Relaxed structures: P42/nmc ZrO2(100) on P41212 SiO2(100)

2 cells of ZrO2(100) on 1 of SiO2(100), with [001] along [010]; the film is strained by −4.7% and −4.8% in the plane and +3.8% along its normal. The learned potential PET-MAD placed the film on the substrate, for up to three pairs of terminations. DFT then relaxed up to 6 Å on each side of the interface, with the rest of the substrate held and the rest of the film rigid, and the same atoms of each slab alone.

The interface (76 O, 16 Si and 22 Zr atoms), relaxed in r2SCAN+rVV10:
114
Lattice="4.9536 0 0 0 6.8552 0 0 0 53.76" pbc="T T F"
O 1.137 3.572 7.125
O 0.629 6.293 7.604
O 3.039 5.474 7.684
Si 1.492 4.84 7.887
Si 4.087 6.593 7.929
O 3.666 1.179 8.395
O 1.343 4.765 9.544
Si 3.437 1.758 9.92
O 1.906 2.177 10.117
O 4.392 3.012 10.204
Si 0.978 3.47 10.427
O 3.796 0.462 10.829
O 1.174 3.877 11.976
Si 3.989 0 12.372
O 0.569 6.405 12.582
O 3.046 5.591 12.71
Si 1.513 5.141 12.92
O 3.651 1.264 13.315
O 1.302 4.691 14.453
Si 3.441 1.714 14.848
O 1.908 2.164 15.058
O 4.385 2.978 15.186
Si 0.964 3.428 15.397
O 3.779 0.45 15.792
O 1.174 3.877 16.93
Si 3.989 0 17.325
O 0.569 6.405 17.535
O 3.046 5.591 17.663
Si 1.513 5.141 17.873
O 3.651 1.264 18.269
O 1.302 4.691 19.407
Si 3.441 1.714 19.802
O 1.908 2.164 20.012
O 4.385 2.978 20.14
Si 0.964 3.428 20.35
O 3.819 0.435 20.704
O 1.151 3.854 21.9
Si 4.023 6.772 22.211
O 3.114 5.465 22.45
O 0.625 6.406 22.442
Si 1.573 5.139 22.784
O 3.522 1.062 23.213
O 4.343 3.217 24.406
O 1.438 4.8 24.368
Si 3.435 1.884 24.581
O 1.885 2.255 24.857
Si 0.844 3.474 25.083
O 4.055 1.082 25.836
O 0.588 3.652 26.674
O 3.05 6.152 27.71
Zr 4.208 0.975 27.785
O 0.576 6.281 27.874
O 3.212 2.822 28.034
Zr 4.327 4.581 27.97
Zr 1.829 6.259 29.443
O 0.678 1.378 29.5
O 0.676 4.326 29.582
O 3.197 0.916 29.794
Zr 2.188 2.805 29.861
O 3.183 4.704 29.862
O 1.069 6.261 31.433
O 3.483 2.81 31.526
Zr 4.616 1.08 31.574
Zr 4.597 4.569 31.602
O 1.047 2.822 31.659
O 3.564 6.26 31.843
O 0.687 1.112 33.468
O 3.219 1.111 33.47
Zr 2.104 2.824 33.468
O 0.687 4.539 33.468
O 3.219 4.538 33.47
Zr 2.104 6.251 33.468
Zr 4.616 1.104 35.334
O 1.077 2.816 35.334
O 3.499 2.818 35.335
Zr 4.616 4.531 35.334
O 1.077 6.244 35.334
O 3.499 6.245 35.335
O 0.687 1.112 37.199
O 3.219 1.111 37.201
Zr 2.104 2.824 37.199
O 0.687 4.539 37.199
O 3.219 4.538 37.201
Zr 2.104 6.251 37.199
Zr 4.616 1.104 39.065
O 1.077 2.816 39.066
O 3.499 2.818 39.066
Zr 4.616 4.531 39.065
O 1.077 6.244 39.066
O 3.499 6.245 39.066
O 0.687 1.112 40.931
O 3.219 1.111 40.933
Zr 2.104 2.824 40.931
O 0.687 4.539 40.931
O 3.219 4.538 40.933
Zr 2.104 6.251 40.931
Zr 4.576 1.109 42.699
O 3.513 2.823 42.738
Zr 4.576 4.537 42.699
O 3.513 6.251 42.738
O 1.085 2.826 42.827
O 1.085 6.253 42.827
O 0.499 1.11 44.661
O 3.01 1.11 44.706
O 0.499 4.537 44.661
O 3.01 4.537 44.706
Zr 1.821 2.823 44.905
Zr 1.821 6.251 44.905
Zr 4.276 1.111 46.321
Zr 4.276 4.539 46.321
O 0.607 2.826 46.574
O 0.607 6.254 46.574
O 3.119 2.825 46.66
O 3.119 6.252 46.66

The strained slab of P42/nmc ZrO2(100) alone (44 O and 22 Zr atoms), relaxed in r2SCAN+rVV10:
66
Lattice="4.9536 0 0 0 6.8552 0 0 0 33.6" pbc="T T F"
O 0.23 2.811 7.038
O 3.089 6.238 7.528
O 0.549 6.238 7.684
Zr 4.323 1.16 7.845
Zr 4.322 4.462 7.846
O 2.921 2.81 7.924
Zr 1.861 6.238 9.214
O 0.68 1.287 9.466
O 0.68 4.334 9.467
O 3.214 0.932 9.68
O 3.214 4.689 9.68
Zr 2.156 2.81 9.778
O 1.076 6.238 11.316
O 3.477 2.811 11.417
Zr 4.613 1.048 11.494
Zr 4.614 4.572 11.494
O 1.021 2.811 11.567
O 3.547 6.238 11.72
O 0.691 1.098 13.359
O 3.223 1.097 13.361
Zr 2.108 2.81 13.359
O 0.691 4.526 13.359
O 3.223 4.525 13.361
Zr 2.108 6.237 13.359
Zr 4.62 1.09 15.225
O 1.082 2.803 15.226
O 3.503 2.804 15.226
Zr 4.62 4.518 15.225
O 1.082 6.23 15.226
O 3.503 6.231 15.226
O 0.691 1.098 17.091
O 3.223 1.097 17.093
Zr 2.108 2.81 17.091
O 0.691 4.526 17.091
O 3.223 4.525 17.093
Zr 2.108 6.237 17.091
Zr 4.62 1.09 18.957
O 1.082 2.803 18.957
O 3.503 2.804 18.958
Zr 4.62 4.518 18.957
O 1.082 6.23 18.957
O 3.503 6.231 18.958
O 0.691 1.098 20.822
O 3.223 1.097 20.824
Zr 2.108 2.81 20.822
O 0.691 4.526 20.822
O 3.223 4.525 20.824
Zr 2.108 6.237 20.822
Zr 4.581 1.095 22.59
O 3.517 2.81 22.63
Zr 4.581 4.523 22.59
O 3.517 6.237 22.63
O 1.089 2.812 22.718
O 1.089 6.24 22.718
O 0.503 1.096 24.553
O 3.015 1.096 24.597
O 0.503 4.524 24.553
O 3.015 4.524 24.597
Zr 1.825 2.809 24.796
Zr 1.825 6.237 24.796
Zr 4.28 1.097 26.212
Zr 4.28 4.525 26.212
O 0.611 2.813 26.466
O 0.611 6.24 26.466
O 3.123 2.811 26.552
O 3.123 6.238 26.552
